Relaxed crystal structures

AgGeF3 (R3m), relaxed in r2SCAN:
{"group": "R3m", "cell": {"a": 7.321, "c": 5.478}, "sites": [["Ag", "3a", 0, 0, 0], ["Ge", "3a", 0, 0, 0.4393], ["F", "9b", 0.218, 0.782, 0.2994]]}

AgGeF3 (P213), relaxed in r2SCAN:
{"group": "P2_13", "cell": {"a": 7.062}, "sites": [["Ag", "4a", 0.1424, 0.1424, 0.1424], ["Ge", "4a", 0.9464, 0.9464, 0.9464], ["F", "12b", 0.0275, 0.8522, 0.725]]}

AgGeF3 (P3), relaxed in r2SCAN:
{"group": "P3", "cell": {"a": 5.046, "c": 49.2}, "sites": [["Ge", "1a", 0, 0, 0.0221], ["Ge", "1b", "1/3", "2/3", 0.1206], ["Ge", "1c", "2/3", "1/3", 0.2188], ["Ge", "1a", 0, 0, 0.3171], ["Ge", "1b", "1/3", "2/3", 0.4153], ["Ge", "1c", "2/3", "1/3", 0.5136], ["Ge", "1a", 0, 0, 0.6118], ["Ge", "1b", "1/3", "2/3", 0.7108], ["Ge", "1c", "2/3", "1/3", 0.0697], ["Ge", "1a", 0, 0, 0.1678], ["Ge", "1b", "1/3", "2/3", 0.2661], ["Ge", "1c", "2/3", "1/3", 0.3644], ["Ge", "1a", 0, 0, 0.4626], ["Ge", "1b", "1/3", "2/3", 0.561], ["Ge", "1c", "2/3", "1/3", 0.6589], ["F", "3d", 0.7027, 0.9909, 0.0018], ["F", "3d", 0.044, 0.6727, 0.1003], ["F", "3d", 0.3752, 0.3357, 0.1986], ["F", "3d", 0.7091, 1.0033, 0.2968], ["F", "3d", 0.0424, 0.67, 0.3951], ["F", "3d", 0.3752, 0.3356, 0.4934], ["F", "3d", 0.7106, 1.0063, 0.5916], ["F", "3d", 0.031, 0.6634, 0.6907], ["F", "3d", 0.2965, 0.0139, 0.0445], ["F", "3d", 0.6253, 0.671, 0.1431], ["F", "3d", 0.9598, 0.3401, 0.2413], ["F", "3d", 0.2929, 0.0062, 0.3395], ["F", "3d", 0.6261, 0.6726, 0.4378], ["F", "3d", 0.9602, 0.3407, 0.5361], ["F", "3d", 0.2906, 0.002, 0.6343], ["Ag", "1a", 0, 0, 0.7643], ["Ag", "1b", "1/3", "2/3", 0.7627], ["Ag", "1c", "2/3", "1/3", 0.7645], ["Ag", "3d", 0.6641, -0.0031, 0.8116], ["Ag", "3d", 0.3336, 0.0022, 0.8596], ["Ag", "1a", 0, 0, 0.9078], ["Ag", "1b", "1/3", "2/3", 0.9074], ["Ag", "1c", "2/3", "1/3", 0.9078], ["Ag", "3d", 0.6637, -0.0006, 0.9547]]}

AgGeF3 (Pa-3), relaxed in r2SCAN:
{"group": "Pa-3", "cell": {"a": 8.698}, "sites": [["Ag", "4a", 0, 0, 0], ["Ag", "4b", 0.5, 0.5, 0.5], ["Ge", "8c", 0.1683, 0.1683, 0.1683], ["F", "24d", 0.3657, 0.2104, 0.1241]]}

AgGeF3 (P1), relaxed in r2SCAN:
{"group": "P1", "cell": {"a": 5.045, "b": 5.036, "c": 49.326, "alpha": 89.38, "beta": 90.89, "gamma": 119.84}, "sites": [["Ge", "1a", 0, 0, 0.0221], ["Ge", "1a", 0.3428, 0.662, 0.1205], ["Ge", "1a", 0.6878, 0.3223, 0.2185], ["Ge", "1a", 0.0297, -0.0156, 0.3167], ["Ge", "1a", 0.376, 0.6446, 0.4149], ["Ge", "1a", 0.716, 0.3081, 0.513], ["Ge", "1a", 0.0642, -0.0361, 0.6115], ["Ge", "1a", 0.4156, 0.6619, 0.7127], ["Ge", "1a", 0.6728, 0.3316, 0.0696], ["Ge", "1a", 0.0121, -0.0084, 0.1675], ["Ge", "1a", 0.3645, 0.6552, 0.2657], ["Ge", "1a", 0.695, 0.313, 0.3639], ["Ge", "1a", 0.0596, -0.0201, 0.4622], ["Ge", "1a", 0.3731, 0.6347, 0.5601], ["Ge", "1a", 0.7869, 0.3182, 0.6606], ["F", "1a", 0.6996, 0.9921, 0.002], ["F", "1a", 0.006, 0.712, 0.0018], ["F", "1a", 0.2846, 0.2984, 0.0019], ["F", "1a", 0.0533, 0.67, 0.0999], ["F", "1a", 0.3373, 0.3676, 0.1004], ["F", "1a", 0.6377, 0.952, 0.1005], ["F", "1a", 0.3903, 0.3255, 0.1991], ["F", "1a", 0.6779, 0.0278, 0.1981], ["F", "1a", 0.9744, 0.6146, 0.198], ["F", "1a", 0.7427, -0.01, 0.2954], ["F", "1a", 0.0318, 0.6919, 0.297], ["F", "1a", 0.328, 0.2755, 0.2972], ["F", "1a", 0.0744, 0.6472, 0.3963], ["F", "1a", 0.3603, 0.3494, 0.3941], ["F", "1a", 0.6568, 0.9376, 0.3939], ["F", "1a", 0.4387, 0.3153, 0.4901], ["F", "1a", 0.7254, 0.0151, 0.4942], ["F", "1a", 1.0239, 0.596, 0.4943], ["F", "1a", 0.7486, -0.0461, 0.5951], ["F", "1a", 0.045, 0.6719, 0.5899], ["F", "1a", 0.324, 0.2656, 0.5897], ["F", "1a", 0.1896, 0.6116, 0.6797], ["F", "1a", 0.4776, 0.3505, 0.7049], ["F", "1a", 0.765, 0.9385, 0.6967], ["F", "1a", 0.2992, 0.0124, 0.0444], ["F", "1a", 0.9887, 0.2819, 0.0446], ["F", "1a", 0.7211, 0.7024, 0.0445], ["F", "1a", 0.6367, 0.6653, 0.1433], ["F", "1a", 0.3386, 0.9481, 0.1428], ["F", "1a", 0.0568, 0.3696, 0.1427], ["F", "1a", 0.9852, 0.3275, 0.2404], ["F", "1a", 0.6871, 0.6092, 0.2413], ["F", "1a", 0.4081, 0.0274, 0.2414], ["F", "1a", 0.322, 0.9896, 0.3402], ["F", "1a", 1.0196, 0.2686, 0.3387], ["F", "1a", 0.7408, 0.6922, 0.3386], ["F", "1a", 0.6756, 0.6504, 0.4359], ["F", "1a", 0.3792, 0.9328, 0.438], ["F", "1a", 0.1012, 0.3481, 0.4382], ["F", "1a", 1.0019, 0.3124, 0.5381], ["F", "1a", 0.7017, 0.5928, 0.5343], ["F", "1a", 0.4187, 0.021, 0.5342], ["F", "1a", 0.3726, 0.9889, 0.6309], ["F", "1a", 1.0588, 0.253, 0.6358], ["F", "1a", 0.8097, 0.6646, 0.6361], ["Ag", "1a", -0.0351, 0.0152, 0.7651], ["Ag", "1a", 0.2959, 0.6834, 0.7634], ["Ag", "1a", 0.6338, 0.3491, 0.765], ["Ag", "1a", 0.6359, 0.0102, 0.8121], ["Ag", "1a", -0.0248, 0.6799, 0.8119], ["Ag", "1a", 0.3052, 0.348, 0.8121], ["Ag", "1a", 0.3115, 0.0113, 0.86], ["Ag", "1a", -0.0232, 0.3423, 0.8599], ["Ag", "1a", 0.6471, 0.6768, 0.8599], ["Ag", "1a", -0.0156, 0.0077, 0.908], ["Ag", "1a", 0.3183, 0.6741, 0.9077], ["Ag", "1a", 0.651, 0.3406, 0.9081], ["Ag", "1a", 0.6542, 0.0041, 0.9549], ["Ag", "1a", -0.0092, 0.6688, 0.9548], ["Ag", "1a", 0.3262, 0.3409, 0.9548]]}

AgGeF3 (Pa-3), relaxed in r2SCAN:
{"group": "Pa-3", "cell": {"a": 9.016}, "sites": [["Ag", "8c", 0.304, 0.304, 0.304], ["Ge", "8c", 0.1509, 0.1509, 0.1509], ["F", "24d", 0.2291, 0.0409, 0.0053]]}

AgGeF3 (Cmc21), relaxed in r2SCAN:
{"group": "Cmc2_1", "cell": {"a": 5.931, "b": 5.951, "c": 8.46}, "sites": [["Ag", "4a", 0, 0.1326, 0], ["Ge", "4a", 0, 0.4547, 0.1839], ["F", "4a", 0, 0.2691, 0.5937], ["F", "8b", 0.2219, 0.4705, 0.8216]]}

AgGeF3 (P21/c), relaxed in r2SCAN:
{"group": "P2_1/c", "cell": {"a": 7.56, "b": 5.945, "c": 8.833, "beta": 120.2}, "sites": [["Ag", "4e", 0.2714, 0.0881, 0.057], ["Ge", "4e", 0.2374, 0.9111, 0.2865], ["F", "4e", 0.9925, 0.8133, 0.2459], ["F", "4e", 0.3114, 0.0249, 0.4984], ["F", "4e", 0.3616, 0.6449, 0.3752]]}

AgGeF3 (Pbca), relaxed in r2SCAN:
{"group": "Pbca", "cell": {"a": 12.96, "b": 5.957, "c": 8.83}, "sites": [["Ag", "8c", 0.3849, 0.0842, 0.1565], ["Ge", "8c", 0.367, 0.9108, 0.4016], ["F", "8c", 0.2464, 0.8057, 0.4734], ["F", "8c", 0.4055, 0.0256, 0.5809], ["F", "8c", 0.431, 0.6455, 0.4349]]}

AgGeF3 (C2/m), relaxed in r2SCAN:
{"group": "C2/m", "cell": {"a": 9.81, "b": 5.421, "c": 6.572, "beta": 105.74}, "sites": [["Ag", "4i", 0.0131, 0, 0.289], ["Ge", "4i", 0.2393, 0, 0.7334], ["F", "4i", 0.3141, 0, 0.5141], ["F", "8j", 0.1486, 0.2584, 0.1299]]}

AgGeF3 (P21/c), relaxed in r2SCAN:
{"group": "P2_1/n", "cell": {"a": 6.773, "b": 8.94, "c": 5.465, "beta": 96.4}, "sites": [["Ag", "4e", 0.2508, 1.0577, 0.3213], ["Ge", "4e", 0.2412, 0.1764, 0.9229], ["F", "4e", 0.0518, 0.1264, 0.6759], ["F", "4e", 0.1944, 0.3727, 0.8718], ["F", "4e", 0.4319, 0.1689, 0.7214]]}

AgGeF3 (P21/c), relaxed in r2SCAN:
{"group": "P2_1/n", "cell": {"a": 9.55, "b": 7.259, "c": 4.477, "beta": 86.31}, "sites": [["Ag", "4e", 0.979, 0.1931, 1.0557], ["Ge", "4e", 0.7412, 0.1121, 0.9295], ["F", "4e", 0.6373, 0.9188, 0.037], ["F", "4e", 0.6146, 0.2916, 0.0235], ["F", "4e", 0.6787, 0.1101, 0.5554]]}

AgGeF3 (Pnma), relaxed in r2SCAN:
{"group": "Pnma", "cell": {"a": 9.033, "b": 6.757, "c": 5.409}, "sites": [["Ag", "4c", 0.0467, 0.25, 0.1862], ["Ge", "4c", 0.1717, 0.25, 0.5816], ["F", "4c", 0.3678, 0.25, 0.634], ["F", "8d", 0.1415, 0.0579, 0.8071]]}

AgGeF3 (P21/c), relaxed in r2SCAN+rVV10:
{"group": "P2_1/n", "cell": {"a": 6.592, "b": 8.757, "c": 5.43, "beta": 96.3}, "sites": [["Ag", "4e", 0.2528, 0.0521, 0.3071], ["Ge", "4e", 0.2442, 0.1773, 0.9102], ["F", "4e", 0.0485, 0.1303, 0.6603], ["F", "4e", 0.1954, 0.3779, 0.859], ["F", "4e", 0.4402, 0.1728, 0.7063]]}

AgGeF3 (P3), relaxed in r2SCAN+rVV10:
{"group": "P3", "cell": {"a": 4.988, "c": 48.723}, "sites": [["Ge", "1a", 0, 0, 0.0221], ["Ge", "1b", "1/3", "2/3", 0.1205], ["Ge", "1c", "2/3", "1/3", 0.2185], ["Ge", "1a", 0, 0, 0.3167], ["Ge", "1b", "1/3", "2/3", 0.4148], ["Ge", "1c", "2/3", "1/3", 0.513], ["Ge", "1a", 0, 0, 0.6109], ["Ge", "1b", "1/3", "2/3", 0.7098], ["Ge", "1c", "2/3", "1/3", 0.0701], ["Ge", "1a", 0, 0, 0.1678], ["Ge", "1b", "1/3", "2/3", 0.2661], ["Ge", "1c", "2/3", "1/3", 0.3642], ["Ge", "1a", 0, 0, 0.4623], ["Ge", "1b", "1/3", "2/3", 0.5607], ["Ge", "1c", "2/3", "1/3", 0.658], ["F", "3d", 0.7024, 0.9978, 0.0015], ["F", "3d", 0.0477, 0.6854, 0.0999], ["F", "3d", 0.3771, 0.3456, 0.1979], ["F", "3d", 0.7116, 0.0142, 0.2961], ["F", "3d", 0.045, 0.681, 0.3942], ["F", "3d", 0.3769, 0.3451, 0.4924], ["F", "3d", 0.7149, 0.0202, 0.5904], ["F", "3d", 0.0293, 0.6672, 0.6894], ["F", "3d", 0.2953, 0.004, 0.0445], ["F", "3d", 0.6217, 0.6574, 0.143], ["F", "3d", 0.9573, 0.3284, 0.241], ["F", "3d", 0.2902, -0.006, 0.3392], ["F", "3d", 0.623, 0.6599, 0.4373], ["F", "3d", 0.9585, 0.3303, 0.5355], ["F", "3d", 0.2851, -0.0146, 0.6335], ["Ag", "1a", 0, 0, 0.7623], ["Ag", "1b", "1/3", "2/3", 0.7616], ["Ag", "1c", "2/3", "1/3", 0.7624], ["Ag", "3d", 0.6652, 0.9981, 0.8102], ["Ag", "3d", 0.3335, 0.002, 0.8585], ["Ag", "1a", 0, 0, 0.9071], ["Ag", "1b", "1/3", "2/3", 0.9067], ["Ag", "1c", "2/3", "1/3", 0.9071], ["Ag", "3d", 0.664, 0.9994, 0.9544]]}

AgGeF3 (P21/c), relaxed in r2SCAN:
{"group": "P2_1/c", "cell": {"a": 5.485, "b": 8.037, "c": 8.2, "beta": 115.6}, "sites": [["Ag", "4e", 0.1788, 0.1311, 0.3665], ["Ge", "4e", 0.3986, 0.7231, 0.5451], ["F", "4e", 0.0902, 0.6521, 0.9549], ["F", "4e", 0.2636, 0.5775, 0.3596], ["F", "4e", 0.291, 0.6085, 0.6878]]}
